BaCaIn2Al2Te8 (P422)

BaCaIn2Al2Te8 was derived from BaInAlTe4 (P4/nbm; itself a constructed crystal) by replacing 50% of the Ba by Ca in an ordered pattern.

The geometry is from r2SCAN (our DFT code, 500 eV cutoff) under symmetry constraints. Single-point runs followed with the hybrid HSE06 (VASP). Values from PBEsol (our DFT code) follow a separate relaxation.

Computing times, on virtual CPUs of a shared AMD EPYC server
Method | k-points | One run
r2SCAN (our DFT code) | 3×3×4 | 1.7 min on 1 CPU
PBEsol (our DFT code) | 3×3×4 | 44 s on 1 CPU
r2SCAN+D4 (our DFT code) | 3×3×4 | 51 s on 1 CPU
TASK (VASP) | 3×3×4 | not given
HSE06 (VASP) | 2×2×2 | not given
DD-r2SCANH (our DFT code) | 2×2×2 | 59 s on 2 CPUs
One run is the wall time to compute the 14-atom cell from scratch, at fixed geometry with those k-points, plus any analysis of its bands, orbitals and charges, which differs between methods. One run of DD-r2SCANH (our DFT code) leaves out the run for its permittivity.

Spin-orbit coupling is left out of the properties listed below, though the crystal holds Te.

The crystal is tetragonal (P422). Its primitive cell in POSCAR format:
BaCaIn2Al2Te8
1.0
8.4501 0 0
0 8.4501 0
0 0 7.0471
Al In Te Ca Ba
2 2 8 1 1
Direct
0.5 0 0
0 0.5 0
0.5 0 0.5
0 0.5 0.5
0.8337 0.6825 0.2313
0.6825 0.8337 0.7687
0.3175 0.8337 0.2313
0.1663 0.6825 0.7687
0.1663 0.3175 0.2313
0.3175 0.1663 0.7687
0.6825 0.1663 0.2313
0.8337 0.3175 0.7687
0 0 0
0.5 0.5 0

Property | r2SCAN | HSE06 | PBEsol
Band gap (eV) | 1.14 | 1.48 | 0.63
Formation energy (eV/atom) | −0.962 | n/a | −0.761
Volume per atom (Å³) | 35.94 | n/a | 33.88
Mean static permittivity | 12.3 | n/a | n/a
Bulk modulus (GPa) | n/a | n/a | 25
Harmonic-mean electron mass (m_e) | 0.249 | n/a | 0.210

In r2SCAN the gap is indirect; the valence edge is mainly Te p; the conduction edge is mainly In s and Te p.

At 0 K, r2SCAN finds no imaginary vibration at the zone centre. Its r2SCAN energy of mixing from BaInAlTe4 and CaInAlTe4 in the P4/nbm structure is +3 meV/atom.